Relaxed structures: RaPo

In RaPo, one Ra atom in 16 was replaced by La or Pb. All runs used one cell of 32 atoms, in which the atoms and the lattice relaxed.

RaPo (Fm-3m), relaxed in r2SCAN (VASP):
{"group": "Fm-3m", "cell": {"a": 7.399}, "sites": [["Po", "4b", 0, 0, 0.5], ["Ra", "4a", 0, 0, 0]]}

RaPo (Fm-3m), relaxed in PBEsol (VASP):
{"group": "Fm-3m", "cell": {"a": 7.277}, "sites": [["Po", "4b", 0, 0, 0.5], ["Ra", "4a", 0, 0, 0]]}

La substituting for Ra in RaPo (Fm-3m), 1 in 16, relaxed in r2SCAN (VASP):
{"group": "Im-3m", "cell": {"a": 14.701}, "sites": [["La", "2a", 0, 0, 0], ["Po", "8c", 0.25, 0.25, 0.25], ["Po", "12d", 0, 0.25, 0.5], ["Po", "12e", 0, 0, 0.2336], ["Ra", "6b", 0, 0, 0.5], ["Ra", "24h", 0, 0.2495, 0.2495]]}

La substituting for Ra in RaPo (Fm-3m), 1 in 16, relaxed in PBEsol (VASP):
{"group": "Im-3m", "cell": {"a": 14.455}, "sites": [["La", "2a", 0, 0, 0], ["Po", "8c", 0.25, 0.25, 0.25], ["Po", "12d", 0, 0.25, 0.5], ["Po", "12e", 0, 0, 0.2335], ["Ra", "6b", 0, 0, 0.5], ["Ra", "24h", 0, 0.2495, 0.2495]]}

Pb substituting for Ra in RaPo (Fm-3m), 1 in 16, relaxed in r2SCAN (VASP):
{"group": "Im-3m", "cell": {"a": 14.715}, "sites": [["Pb", "2a", 0, 0, 0], ["Po", "8c", 0.25, 0.25, 0.25], ["Po", "12d", 0, 0.25, 0.5], ["Po", "12e", 0, 0, 0.2397], ["Ra", "6b", 0, 0, 0.5], ["Ra", "24h", 0, 0.2485, 0.2485]]}

Pb substituting for Ra in RaPo (Fm-3m), 1 in 16, relaxed in PBEsol (VASP):
{"group": "Im-3m", "cell": {"a": 14.475}, "sites": [["Pb", "2a", 0, 0, 0], ["Po", "8c", 0.25, 0.25, 0.25], ["Po", "12d", 0, 0.25, 0.5], ["Po", "12e", 0, 0, 0.2393], ["Ra", "6b", 0, 0, 0.5], ["Ra", "24h", 0, 0.2485, 0.2485]]}
